Relaxed crystal structures

Bi6TaO12 (R-3), relaxed in r2SCAN:
{"group": "R-3", "cell": {"a": 10.335, "c": 9.455}, "sites": [["Bi", "18f", 0.0464, 0.2412, 0.6627], ["Ta", "3a", 0, 0, 0], ["O", "18f", 0.0415, 0.1767, 0.8825], ["O", "18f", 0.0389, 0.2018, 0.3845]]}

BiW2O7 (P2/c), relaxed in r2SCAN:
{"group": "P2/c", "cell": {"a": 9.755, "b": 5.024, "c": 5.497, "beta": 99.44}, "sites": [["Bi", "2e", 0, 0.7139, 0.25], ["W", "4g", 0.3124, 0.2512, 0.2076], ["O", "4g", 0.1167, 0.3934, 0.1313], ["O", "4g", 0.2573, -0.0087, 0.4294], ["O", "4g", 0.35, 0.5077, 0.9678], ["O", "2f", 0.5, 0.1449, 0.25]]}

BiMo2O7 (P2/c), relaxed in r2SCAN:
{"group": "P2/c", "cell": {"a": 9.711, "b": 5.022, "c": 5.562, "beta": 100.54}, "sites": [["Bi", "2e", 0, 0.7127, 0.25], ["Mo", "4g", 0.3136, 0.2482, 0.2373], ["O", "4g", 0.1187, 0.3967, 0.1307], ["O", "4g", 0.2537, -0.0265, 0.4033], ["O", "4g", 0.3535, 0.5149, 0.9749], ["O", "2f", 0.5, 0.1393, 0.25]]}

Bi2Re3O12 (P-3m1), relaxed in r2SCAN:
{"group": "P-3m1", "cell": {"a": 7.233, "c": 6.463}, "sites": [["Bi", "2d", "1/3", "2/3", 0.4817], ["Re", "3e", 0.5, 0, 0], ["O", "6i", 0.474, 0.526, 0.2907], ["O", "6i", 0.2117, 0.7883, 0.9642]]}

Bi2Re2O9 (Pbcn), relaxed in r2SCAN:
{"group": "Pbcn", "cell": {"a": 24.231, "b": 5.306, "c": 5.317}, "sites": [["Bi", "8d", 0.1962, 0.7332, 0.304], ["Re", "8d", 0.0772, 0.2511, 0.2543], ["O", "4c", 0, 0.2156, 0.25], ["O", "8d", 0.1547, 0.2959, 0.2473], ["O", "8d", 0.0836, 0.9994, 0.5019], ["O", "8d", 0.0714, 0.5012, 0.0033], ["O", "8d", 0.2502, 0.0062, 0.0366]]}

Ce3BiO4 (P4/mmm), relaxed in revTPSS:
{"group": "P4/mmm", "cell": {"a": 3.947, "c": 9.351}, "sites": [["Ce", "1a", 0, 0, 0], ["Ce", "2h", 0.5, 0.5, 0.2712], ["Bi", "1b", 0, 0, 0.5], ["O", "4i", 0, 0.5, 0.1499]]}

Bi3Mo4O16 (Cc), relaxed in r2SCAN:
{"group": "Cc", "cell": {"a": 43.268, "b": 5.268, "c": 5.495, "beta": 95.05}, "sites": [["Bi", "4a", 0, 0.7061, 0.26], ["Bi", "4a", 0.2227, 0.7367, 0.3231], ["Bi", "4a", 0.2834, 0.2277, 0.3889], ["Mo", "4a", 0.0689, 0.2428, 0.2238], ["Mo", "4a", 0.153, 0.2438, 0.268], ["Mo", "4a", 0.3487, 0.7441, 0.3743], ["Mo", "4a", 0.4323, 0.7498, 0.3167], ["O", "4a", 0.0282, 0.3928, 0.1316], ["O", "4a", 0.056, 0.9625, 0.3695], ["O", "4a", 0.0774, 0.5592, 0.9707], ["O", "4a", 0.1083, 0.1667, 0.16], ["O", "4a", 0.1444, 0.5497, 1.0007], ["O", "4a", 0.1583, 0.9541, 0.4273], ["O", "4a", 0.1931, 0.323, 0.2419], ["O", "4a", 0.2518, 0.0108, 0.0809], ["O", "4a", 0.2496, 0.5132, 0.0743], ["O", "4a", 0.3055, 0.8288, 0.2964], ["O", "4a", 0.3405, 0.4651, 0.544], ["O", "4a", 0.3553, 0.0311, 0.11], ["O", "4a", 0.3914, 0.6644, 0.3406], ["O", "4a", 0.4257, -0.0219, 0.0771], ["O", "4a", 0.4455, 0.5187, 0.6381], ["O", "4a", 0.4769, 0.8867, 0.3937]]}
